Relaxed structures: Pnma GeS(100) on F-43m AlSb(110)

5 cells of GeS(100) on 3 of AlSb(110), with [001] along [1-10]; the film is strained by +2.7% and −1.1% in the plane and −0.2% along its normal. The learned potential PET-MAD placed the film on the substrate, for up to three pairs of terminations. DFT then relaxed up to 6 Å on each side of the interface, with the rest of the substrate held and the rest of the film rigid, and the same atoms of each slab alone.

The strained slab of Pnma GeS(100) alone (50 Ge and 50 S atoms), relaxed in r2SCAN+rVV10:
100
Lattice="4.3594 0 0 0 18.4956 0 0 0 38.4" pbc="T T F"
Ge 2.295 3.246 7.34
Ge 2.295 6.942 7.341
Ge 2.296 10.642 7.343
Ge 2.296 14.341 7.343
Ge 2.296 18.04 7.342
S 3.88 1.396 7.617
S 3.882 5.094 7.617
S 3.88 8.792 7.618
S 3.881 12.491 7.618
S 3.881 16.19 7.617
S 1.714 3.245 9.667
S 1.716 6.944 9.668
S 1.714 10.643 9.669
S 1.716 14.34 9.67
S 1.714 18.039 9.668
Ge 0.131 1.394 9.953
Ge 0.131 5.095 9.954
Ge 0.13 8.793 9.955
Ge 0.13 12.492 9.955
Ge 0.131 16.188 9.954
Ge 3.471 3.235 12.629
Ge 3.471 6.934 12.629
Ge 3.471 10.634 12.629
Ge 3.471 14.333 12.629
Ge 3.471 18.032 12.629
S 1.886 1.389 12.919
S 1.886 5.088 12.919
S 1.886 8.787 12.919
S 1.886 12.487 12.919
S 1.886 16.186 12.919
S 4.069 3.242 14.983
S 4.069 6.941 14.983
S 4.069 10.64 14.983
S 4.069 14.339 14.983
S 4.069 18.038 14.983
Ge 1.291 1.387 15.276
Ge 1.291 5.086 15.276
Ge 1.291 8.786 15.276
Ge 1.291 12.485 15.276
Ge 1.291 16.184 15.276
Ge 2.383 3.28 17.875
Ge 2.383 6.979 17.875
Ge 2.383 10.678 17.875
Ge 2.383 14.377 17.875
Ge 2.383 18.076 17.875
S 3.965 1.426 18.169
S 3.965 5.125 18.169
S 3.965 8.824 18.169
S 3.965 12.523 18.169
S 3.965 16.223 18.169
S 1.786 3.275 20.229
S 1.786 6.974 20.229
S 1.786 10.673 20.229
S 1.786 14.372 20.229
S 1.786 18.071 20.229
Ge 0.203 1.428 20.524
Ge 0.203 5.127 20.524
Ge 0.203 8.826 20.524
Ge 0.203 12.525 20.524
Ge 0.203 16.224 20.524
Ge 3.471 3.235 23.125
Ge 3.471 6.934 23.125
Ge 3.471 10.634 23.125
Ge 3.471 14.333 23.125
Ge 3.471 18.032 23.125
S 1.886 1.389 23.416
S 1.886 5.088 23.416
S 1.886 8.787 23.416
S 1.886 12.487 23.416
S 1.886 16.186 23.416
S 4.069 3.242 25.479
S 4.069 6.941 25.479
S 4.069 10.64 25.479
S 4.069 14.339 25.479
S 4.069 18.038 25.479
Ge 1.291 1.387 25.773
Ge 1.291 5.086 25.773
Ge 1.291 8.786 25.773
Ge 1.291 12.485 25.773
Ge 1.291 16.184 25.773
Ge 2.301 3.25 28.481
Ge 2.301 6.949 28.481
Ge 2.301 10.648 28.481
Ge 2.301 14.347 28.481
Ge 2.301 18.047 28.481
S 3.888 1.397 28.768
S 3.888 5.097 28.768
S 3.888 8.796 28.768
S 3.888 12.495 28.768
S 3.888 16.194 28.768
S 1.691 3.249 30.804
S 1.691 6.948 30.804
S 1.691 10.648 30.804
S 1.691 14.347 30.804
S 1.691 18.046 30.804
Ge 0.103 1.398 31.096
Ge 0.103 5.097 31.096
Ge 0.103 8.796 31.096
Ge 0.103 12.495 31.096
Ge 0.103 16.194 31.096
